Relaxed structures: RbAlAsH

In RbAlAsH, every Al atom was replaced by Ga or In. Each began in the structure of RbAlAsH, and the atoms and the lattice relaxed within its symmetry.

RbAlAsH (P3m1), relaxed in PBEsol (Quantum ESPRESSO):
{"group": "P3m1", "cell": {"a": 4.093, "c": 6.217}, "sites": [["Al", "1b", "1/3", "2/3", 0.466], ["As", "1c", "2/3", "1/3", 0.5912], ["H", "1b", "1/3", "2/3", 0.1989], ["Rb", "1a", 0, 0, 0.0037]]}

RbAlAsH (P3m1), relaxed in WC (GPAW):
{"group": "P3m1", "cell": {"a": 4.095, "c": 6.223}, "sites": [["Al", "1b", "1/3", "2/3", 0.466], ["As", "1c", "2/3", "1/3", 0.5909], ["H", "1b", "1/3", "2/3", 0.1993], ["Rb", "1a", 0, 0, 0.0036]]}

RbAlAsH (P3m1), relaxed in optPBE-vdW (VASP):
{"group": "P3m1", "cell": {"a": 4.144, "c": 6.349}, "sites": [["Al", "1b", "1/3", "2/3", 0.4652], ["As", "1c", "2/3", "1/3", 0.5898], ["H", "1b", "1/3", "2/3", 0.2036], ["Rb", "1a", 0, 0, 0.001]]}

RbAlAsH (P3m1), relaxed in MS2 (GPAW):
{"group": "P3m1", "cell": {"a": 4.103, "c": 6.334}, "sites": [["Al", "1b", "1/3", "2/3", 0.4658], ["As", "1c", "2/3", "1/3", 0.5874], ["H", "1b", "1/3", "2/3", 0.205], ["Rb", "1a", 0, 0, 0.0016]]}

RbAlAsH (P3m1), relaxed in HSE06 (VASP):
{"group": "P3m1", "cell": {"a": 4.1, "c": 6.347}, "sites": [["Al", "1b", "1/3", "2/3", 0.4663], ["As", "1c", "2/3", "1/3", 0.5871], ["H", "1b", "1/3", "2/3", 0.2062], ["Rb", "1a", 0, 0, 0.0001]]}

RbGaAsH (P3m1), relaxed in PBEsol (Quantum ESPRESSO):
{"group": "P3m1", "cell": {"a": 4.084, "c": 6.165}, "sites": [["As", "1c", "2/3", "1/3", 0.5944], ["Ga", "1b", "1/3", "2/3", 0.4622], ["H", "1b", "1/3", "2/3", 0.1968], ["Rb", "1a", 0, 0, 0.0063]]}

RbGaAsH (P3m1), relaxed in WC (GPAW):
{"group": "P3m1", "cell": {"a": 4.097, "c": 6.201}, "sites": [["As", "1c", "2/3", "1/3", 0.5953], ["Ga", "1b", "1/3", "2/3", 0.4634], ["H", "1b", "1/3", "2/3", 0.1942], ["Rb", "1a", 0, 0, 0.0068]]}

RbGaAsH (P3m1), relaxed in optPBE-vdW (VASP):
{"group": "P3m1", "cell": {"a": 4.162, "c": 6.317}, "sites": [["As", "1c", "2/3", "1/3", 0.5941], ["Ga", "1b", "1/3", "2/3", 0.4618], ["H", "1b", "1/3", "2/3", 0.1994], ["Rb", "1a", 0, 0, 0.0043]]}

RbGaAsH (P3m1), relaxed in MS2 (GPAW):
{"group": "P3m1", "cell": {"a": 4.106, "c": 6.321}, "sites": [["As", "1c", "2/3", "1/3", 0.5915], ["Ga", "1b", "1/3", "2/3", 0.464], ["H", "1b", "1/3", "2/3", 0.2], ["Rb", "1a", 0, 0, 0.0042]]}

RbGaAsH (P3m1), relaxed in HSE06 (VASP):
{"group": "P3m1", "cell": {"a": 4.1, "c": 6.339}, "sites": [["As", "1c", "2/3", "1/3", 0.5906], ["Ga", "1b", "1/3", "2/3", 0.4633], ["H", "1b", "1/3", "2/3", 0.2051], ["Rb", "1a", 0, 0, 0.0007]]}

RbInAsH (P3m1), relaxed in PBEsol (Quantum ESPRESSO):
{"group": "P3m1", "cell": {"a": 4.321, "c": 6.322}, "sites": [["As", "1c", "2/3", "1/3", 0.6149], ["H", "1b", "1/3", "2/3", 0.1796], ["In", "1b", "1/3", "2/3", 0.4682], ["Rb", "1a", 0, 0, 0.9971]]}

RbInAsH (P3m1), relaxed in WC (GPAW):
{"group": "P3m1", "cell": {"a": 4.319, "c": 6.332}, "sites": [["As", "1c", "2/3", "1/3", 0.6142], ["H", "1b", "1/3", "2/3", 0.1803], ["In", "1b", "1/3", "2/3", 0.468], ["Rb", "1a", 0, 0, 0.9973]]}

RbInAsH (P3m1), relaxed in optPBE-vdW (VASP):
{"group": "P3m1", "cell": {"a": 4.408, "c": 6.462}, "sites": [["As", "1c", "2/3", "1/3", 0.6141], ["H", "1b", "1/3", "2/3", 0.1801], ["In", "1b", "1/3", "2/3", 0.4678], ["Rb", "1a", 0, 0, 0.9977]]}

RbInAsH (P3m1), relaxed in MS2 (GPAW):
{"group": "P3m1", "cell": {"a": 4.334, "c": 6.441}, "sites": [["As", "1c", "2/3", "1/3", 0.6095], ["H", "1b", "1/3", "2/3", 0.1855], ["In", "1b", "1/3", "2/3", 0.4693], ["Rb", "1a", 0, 0, 0.9954]]}

RbInAsH (P3m1), relaxed in HSE06 (VASP):
{"group": "P3m1", "cell": {"a": 4.337, "c": 6.515}, "sites": [["As", "1c", "2/3", "1/3", 0.6098], ["H", "1b", "1/3", "2/3", 0.1887], ["In", "1b", "1/3", "2/3", 0.4693], ["Rb", "1a", 0, 0, 0.9918]]}

RbGaAsH (P3m1), held on the lattice of RbAlAsH, relaxed in r2SCAN (VASP):
{"group": "P3m1", "cell": {"a": 4.103, "c": 6.302}, "sites": [["As", "1c", "2/3", "1/3", 0.5901], ["Ga", "1b", "1/3", "2/3", 0.4625], ["H", "1b", "1/3", "2/3", 0.2038], ["Rb", "1a", 0, 0, 0.0033]]}

RbGaAsH (P3m1), held on the lattice of RbAlAsH, relaxed in PBEsol (Quantum ESPRESSO):
{"group": "P3m1", "cell": {"a": 4.093, "c": 6.216}, "sites": [["As", "1c", "2/3", "1/3", 0.5937], ["Ga", "1b", "1/3", "2/3", 0.4623], ["H", "1b", "1/3", "2/3", 0.1986], ["Rb", "1a", 0, 0, 0.0052]]}

RbGaAsH (P3m1), held on the lattice of RbAlAsH, relaxed in WC (GPAW):
{"group": "P3m1", "cell": {"a": 4.095, "c": 6.223}, "sites": [["As", "1c", "2/3", "1/3", 0.5952], ["Ga", "1b", "1/3", "2/3", 0.4634], ["H", "1b", "1/3", "2/3", 0.1949], ["Rb", "1a", 0, 0, 0.0062]]}

RbGaAsH (P3m1), held on the lattice of RbAlAsH, relaxed in optPBE-vdW (VASP):
{"group": "P3m1", "cell": {"a": 4.143, "c": 6.354}, "sites": [["As", "1c", "2/3", "1/3", 0.5942], ["Ga", "1b", "1/3", "2/3", 0.4617], ["H", "1b", "1/3", "2/3", 0.2006], ["Rb", "1a", 0, 0, 0.0033]]}

RbGaAsH (P3m1), held on the lattice of RbAlAsH, relaxed in MS2 (GPAW):
{"group": "P3m1", "cell": {"a": 4.102, "c": 6.336}, "sites": [["As", "1c", "2/3", "1/3", 0.5914], ["Ga", "1b", "1/3", "2/3", 0.464], ["H", "1b", "1/3", "2/3", 0.2005], ["Rb", "1a", 0, 0, 0.0038]]}

RbGaAsH (P3m1), held on the lattice of RbAlAsH, relaxed in HSE06 (VASP):
{"group": "P3m1", "cell": {"a": 4.099, "c": 6.352}, "sites": [["As", "1c", "2/3", "1/3", 0.5905], ["Ga", "1b", "1/3", "2/3", 0.4632], ["H", "1b", "1/3", "2/3", 0.2056], ["Rb", "1a", 0, 0, 0.0004]]}
